Relaxed structures: Fddd TiGe2(111) on P63/mmc Tc(0001)

2 cells of TiGe2(111) on 7 of Tc(0001), with [1-10] along [1-100]; the film is strained by −1.9% and −4.8% in the plane and +2.0% along its normal. The learned potential PET-MAD placed the film on the substrate, for up to three pairs of terminations. DFT then relaxed up to 6 Å on each side of the interface, with the rest of the substrate held and the rest of the film rigid, and the same atoms of each slab alone.

The interface (24 Ge, 42 Tc and 12 Ti atoms), relaxed in r2SCAN+rVV10:
78
Lattice="0 4.7343 0 -9.5666 -2.3671 0 0 0 38.4" pbc="T T F"
Tc -9.562 -0.786 7.362
Tc -6.828 -0.786 7.362
Tc -4.095 -0.786 7.362
Tc -8.195 1.581 7.362
Tc -5.462 1.581 7.362
Tc -2.728 1.581 7.362
Tc -1.361 3.948 7.362
Tc -8.194 -1.572 9.46
Tc -9.561 0.795 9.46
Tc -6.828 0.795 9.46
Tc -4.094 0.795 9.46
Tc -1.361 0.795 9.46
Tc -5.461 3.162 9.46
Tc -2.728 3.162 9.46
Tc -9.566 -0.791 11.668
Tc -6.832 -0.791 11.668
Tc -4.099 -0.791 11.668
Tc -8.199 1.576 11.668
Tc -5.466 1.576 11.668
Tc -2.732 1.576 11.668
Tc -1.366 3.943 11.668
Tc -8.199 -1.576 13.785
Tc -6.829 0.8 13.755
Tc -4.098 0.794 13.781
Tc -1.364 0.787 13.787
Tc -5.459 3.166 13.784
Tc -2.731 3.163 13.786
Tc -0.003 3.155 13.763
Tc -6.839 -0.782 16.012
Tc -8.213 1.548 16.049
Tc -4.075 -0.792 16.098
Tc -5.458 1.559 16.061
Tc -2.737 1.576 16.075
Tc -0.024 1.601 16.075
Tc -1.354 3.968 16.117
Tc -8.203 -1.627 18.018
Tc -5.523 3.153 18.048
Tc -6.852 0.798 18.172
Tc -4.087 0.813 18.183
Tc -1.391 0.843 18.177
Tc -2.675 3.131 18.178
Tc -9.564 0.822 18.255
Ge -4.134 -0.997 20.054
Ge -8.107 -0.367 20.054
Ge -5.51 1.523 20.243
Ge -0.916 4.365 20.439
Ti -3.059 1.049 21.09
Ti -7.921 1.972 21.099
Ti -0.213 1.966 22.063
Ti -4.985 3.102 22.297
Ge -2.402 3.278 22.342
Ge -7.15 -0.368 22.448
Ge -9.246 1.95 23.306
Ge -4.427 0.779 23.358
Ge -1.84 0.862 23.764
Ge -6.678 1.967 23.79
Ge -8.534 -0.406 24.681
Ge -3.732 3.141 24.721
Ti -5.993 -0.408 25.124
Ti -1.202 3.17 25.103
Ti -3.111 0.732 26.046
Ti -7.894 1.916 26.046
Ge -0.56 0.759 26.382
Ge -5.344 1.942 26.382
Ge -7.292 -0.479 27.383
Ge -2.509 3.072 27.383
Ge -4.713 -0.423 27.748
Ge -9.496 0.761 27.748
Ge -1.898 0.713 28.603
Ge -6.682 1.897 28.603
Ti -8.911 -1.637 29.087
Ti -4.128 1.914 29.087
Ti -6.08 -0.448 29.941
Ti -1.296 3.103 29.941
Ge -3.61 -0.556 30.418
Ge -8.394 0.628 30.418
Ge -1.506 0.801 31.099
Ge -6.289 1.985 31.099

The strained slab of Fddd TiGe2(111) alone (24 Ge and 12 Ti atoms), relaxed in r2SCAN+rVV10:
36
Lattice="0 4.7343 0 -9.5666 -2.3671 0 0 0 25.6" pbc="T T F"
Ge -7.63 -0.494 7.239
Ge -2.847 3.057 7.239
Ge -5.524 0.858 7.898
Ge -0.741 4.409 7.898
Ti -3.064 0.765 8.424
Ti -7.847 1.948 8.424
Ti -0.245 1.952 9.273
Ti -5.028 3.136 9.273
Ge -7.245 -0.402 9.732
Ge -2.462 3.148 9.732
Ge -4.453 0.75 10.597
Ge -9.236 1.933 10.597
Ge -1.859 0.784 10.99
Ge -6.642 1.968 10.99
Ge -8.575 -0.428 11.978
Ge -3.791 3.123 11.978
Ti -6.024 -0.409 12.326
Ti -1.24 3.142 12.326
Ti -3.128 0.711 13.276
Ti -7.911 1.895 13.276
Ge -0.578 0.738 13.613
Ge -5.361 1.922 13.613
Ge -7.31 -0.5 14.614
Ge -2.526 3.051 14.614
Ge -4.73 -0.444 14.979
Ge -9.513 0.74 14.979
Ge -1.916 0.692 15.834
Ge -6.699 1.876 15.834
Ti -8.928 -1.658 16.318
Ti -4.145 1.893 16.318
Ti -6.097 -0.469 17.172
Ti -1.314 3.082 17.172
Ge -3.628 -0.577 17.649
Ge -8.411 0.607 17.649
Ge -1.523 0.781 18.33
Ge -6.306 1.964 18.33
